Relaxed point defects in SnS2 (P63mc)

Each is one defect in a periodic cell, named by the atoms that it adds and removes. Nearby atoms may have rearranged, and its site needn't be the most stable one. Unless it was free, the lattice is the bulk crystal's, which may come from another functional.

Rh in place of one Sn atom (RhS36Sn17, charge +3), loosely relaxed in HSE06:
54
Lattice="10.9826 0 0 5.4913 9.5112 0 0 0 11.9437" pbc="T T T"
Sn 9.231 5.32 0.028
Sn 3.872 2.294 0.225
Sn 7.36 8.297 0.163
S 11.129 0.297 1.059
S 9.453 3.083 1.241
S 12.686 3.157 1.152
S 3.675 0.103 1.418
S 7.421 0.068 1.388
S 3.721 6.441 1.368
S 11.051 6.451 1.439
S 7.385 6.297 1.541
S 5.66 3.287 1.551
S 5.572 5.29 4.409
S 9.069 5.302 4.413
S 14.641 8.422 4.543
S 7.322 2.082 4.561
S 12.809 5.183 4.565
S 10.969 8.438 4.563
S 7.323 8.474 4.567
S 3.54 2.07 4.728
S 11.108 2.063 4.722
Sn 3.846 4.289 5.787
Sn 10.783 4.289 5.783
Sn 5.49 7.338 5.946
Sn 5.494 1.004 6.047
Sn 9.118 0.998 6.018
Sn 7.317 4.175 5.978
Sn 9.138 7.364 5.979
Sn 12.803 7.358 5.984
Sn 1.812 0.863 6.205
S 9.184 3.147 7.415
S 5.439 3.155 7.421
S 3.634 6.198 7.386
S 10.975 6.21 7.384
S 7.309 6.267 7.392
S 16.367 9.333 7.486
S 9.182 9.387 7.532
S 12.794 9.445 7.464
S 1.658 2.675 8.461
S 1.144 1.429 9.829
S 9.237 1.19 10.413
S 12.844 7.476 10.424
S 5.47 1.161 10.549
S 3.717 4.205 10.506
S 7.361 4.296 10.525
S 10.983 4.321 10.482
S 5.589 7.404 10.457
S 9.133 7.509 10.547
Rh 11.06 2.282 11.613
Sn 14.718 8.545 11.812
Sn 7.436 2.18 11.929
Sn 5.534 5.339 11.914
Sn 12.852 5.395 11.871
Sn 11.048 8.531 11.938

Rh in place of one Sn atom (RhS36Sn17, charge +2, atomic moments summing to 0.7 μB), loosely relaxed in HSE06:
54
Lattice="10.9826 0 0 5.4913 9.5112 0 0 0 11.9437" pbc="T T T"
Sn 9.218 5.335 0.013
Sn 3.848 2.323 0.103
Sn 7.351 8.339 0.141
S 11.109 0.333 1.035
S 12.701 3.168 1.078
S 9.435 3.115 1.23
S 14.681 6.476 1.338
S 3.656 0.143 1.377
S 7.398 0.092 1.369
S 11.045 6.464 1.409
S 5.609 3.302 1.5
S 7.369 6.34 1.535
S 5.561 5.26 4.436
S 9.099 5.26 4.451
S 7.334 2.04 4.573
S 12.804 5.128 4.62
S 10.979 8.394 4.57
S 14.649 8.398 4.553
S 7.328 8.481 4.622
S 3.54 2.031 4.763
S 11.12 2.037 4.789
Sn 3.848 4.246 5.838
Sn 10.783 4.24 5.885
Sn 5.5 0.97 6.049
Sn 7.317 4.143 5.983
Sn 5.493 7.328 5.971
Sn 9.141 7.332 5.992
Sn 12.814 7.323 5.993
Sn 9.135 0.964 6.053
Sn 1.831 0.861 6.321
S 5.457 3.125 7.437
S 9.13 3.123 7.449
S 3.641 6.179 7.406
S 7.309 6.24 7.404
S 10.981 6.197 7.419
S 5.382 9.291 7.536
S 12.798 9.415 7.474
S 9.23 9.327 7.56
S 1.607 2.629 8.315
S 1.453 1.498 9.917
S 9.211 1.243 10.412
S 3.745 4.286 10.44
S 10.95 4.334 10.448
S 5.593 7.44 10.443
S 12.82 7.513 10.405
S 5.467 1.175 10.498
S 7.341 4.338 10.508
S 9.126 7.518 10.539
Rh 11.012 2.301 11.591
Sn 12.84 5.404 11.814
Sn 14.707 8.592 11.781
Sn 7.424 2.21 11.901
Sn 5.519 5.376 11.907
Sn 11.025 8.56 11.928

Rh in place of one Sn atom (RhS36Sn17, charge +1), relaxed in HSE06:
54
Lattice="10.9826 0 0 5.4913 9.5112 0 0 0 11.9437" pbc="T T T"
Sn 7.295 1.981 0.055
Sn 5.511 5.296 0.051
Sn 14.518 8.494 0.057
S 12.706 3.11 1.275
S 10.876 6.269 1.334
S 7.43 6.402 1.267
S 9.041 9.455 1.34
S 5.519 3.151 1.46
S 14.636 6.378 1.458
S 12.612 9.395 1.527
S 10.441 0.633 1.675
S 9.425 2.385 1.67
S 3.682 2.128 4.544
S 7.365 2.125 4.549
S 5.526 5.31 4.539
S 12.832 5.306 4.548
S 7.339 8.485 4.547
S 10.998 8.466 4.543
S 14.671 8.492 4.546
S 11.028 2.148 4.601
S 9.184 5.292 4.552
Sn 1.853 1.072 6.017
Sn 5.51 1.071 5.973
Sn 9.175 1.07 6.021
Sn 3.681 4.242 5.977
Sn 7.344 4.239 5.984
Sn 11.005 4.244 6.023
Sn 5.51 7.419 5.982
Sn 9.163 7.408 5.978
Sn 12.833 7.413 5.978
S 3.676 0.006 7.427
S 7.322 0.002 7.428
S 5.506 3.177 7.417
S 9.152 3.18 7.449
S 7.329 6.348 7.429
S 3.676 6.354 7.417
S 10.993 6.353 7.433
S 5.502 9.509 7.449
S 1.863 3.187 7.451
S 9.238 7.447 10.196
S 5.483 1.046 10.486
S 1.697 1.154 10.531
S 10.999 4.057 10.522
S 3.75 4.273 10.479
S 12.802 7.39 10.488
S 9.237 1.1 10.631
S 7.379 4.129 10.585
S 5.44 7.489 10.587
Sn 9.225 5.416 11.596
Sn 7.475 8.448 11.603
Sn 3.643 2.139 11.902
Rh 10.996 2.122 11.898
Sn 12.825 5.251 11.894
Sn 10.955 8.437 11.91

Rh in place of one Sn atom (RhS36Sn17, atomic moments summing to 0.7 μB), relaxed in HSE06:
54
Lattice="10.9826 0 0 5.4913 9.5112 0 0 0 11.9437" pbc="T T T"
Sn 12.842 5.282 0.003
Sn 10.973 8.449 0.001
Sn 14.655 8.453 0.013
S 10.983 0.181 1.288
S 9.295 3.088 1.27
S 12.67 3.089 1.275
S 3.665 0.004 1.429
S 7.313 0 1.438
S 5.491 3.183 1.433
S 3.684 6.343 1.449
S 7.313 6.345 1.421
S 10.985 6.34 1.424
S 3.671 2.129 4.528
S 7.339 2.128 4.537
S 10.995 2.125 4.542
S 5.508 5.288 4.536
S 9.161 5.285 4.54
S 12.828 5.284 4.536
S 7.331 8.461 4.539
S 10.997 8.462 4.545
S 14.662 8.464 4.539
Sn 1.838 1.061 5.974
Sn 5.493 1.066 5.974
Sn 9.156 1.061 5.979
Sn 3.669 4.229 5.977
Sn 7.323 4.229 5.986
Sn 10.986 4.231 5.982
Sn 5.494 7.392 5.98
Sn 9.153 7.392 5.983
Sn 12.822 7.391 5.979
S 5.485 3.164 7.423
S 9.151 3.163 7.432
S 12.806 3.164 7.424
S 7.316 6.335 7.426
S 10.979 6.332 7.429
S 14.637 6.331 7.423
S 5.488 9.507 7.42
S 9.147 9.504 7.417
S 12.806 9.502 7.416
S 5.484 1.048 10.495
S 3.668 4.233 10.471
S 7.293 4.223 10.467
S 5.476 7.376 10.481
S 9.137 7.388 10.496
S 12.812 7.391 10.508
S 1.724 1.116 10.574
S 9.244 1.106 10.595
S 10.988 4.1 10.598
Rh 10.974 2.111 11.798
Sn 3.654 2.127 11.924
Sn 7.319 2.124 11.937
Sn 5.491 5.281 11.908
Sn 9.131 5.271 11.925
Sn 7.299 8.462 11.927

Rh in place of one Sn atom (RhS36Sn17, charge -1), loosely relaxed in HSE06:
54
Lattice="10.9826 0 0 5.4913 9.5112 0 0 0 11.9437" pbc="T T T"
Sn 7.349 2.114 0.012
Rh 10.98 2.115 0.004
Sn 9.174 5.247 -0.001
Sn 7.296 8.491 0.009
Sn 10.981 8.452 0.044
Sn 14.655 8.483 0.016
S 10.978 0.15 1.35
S 9.275 3.099 1.344
S 12.693 3.105 1.337
S 5.495 3.185 1.431
S 3.667 6.342 1.427
S 7.321 6.341 1.412
S 3.677 0.008 1.463
S 7.312 0.001 1.474
S 10.991 6.356 1.464
S 3.675 2.123 4.517
S 7.333 2.125 4.522
S 10.994 2.123 4.525
S 5.502 5.287 4.527
S 9.166 5.289 4.526
S 12.827 5.29 4.523
S 7.335 8.463 4.528
S 10.994 8.459 4.531
S 14.659 8.46 4.528
Sn 1.835 1.063 5.963
Sn 5.495 1.059 5.963
Sn 9.155 1.061 5.965
Sn 3.661 4.225 5.966
Sn 7.327 4.229 5.969
Sn 10.988 4.228 5.969
Sn 5.497 7.395 5.969
Sn 9.156 7.394 5.972
Sn 12.815 7.395 5.97
S 5.485 3.163 7.407
S 9.147 3.165 7.411
S 12.807 3.164 7.413
S 7.318 6.334 7.414
S 10.976 6.329 7.417
S 14.635 6.333 7.409
S 9.144 9.505 7.408
S 12.807 9.505 7.409
S 16.469 9.505 7.405
S 5.482 1.043 10.527
S 3.661 4.229 10.474
S 7.303 4.225 10.486
S 5.479 7.379 10.49
S 9.146 7.394 10.536
S 12.801 7.394 10.526
S 1.706 1.128 10.612
S 9.263 1.121 10.619
S 10.982 4.078 10.601
Sn 3.628 2.121 11.942
Sn 5.484 5.281 11.905
Sn 12.795 5.253 11.938
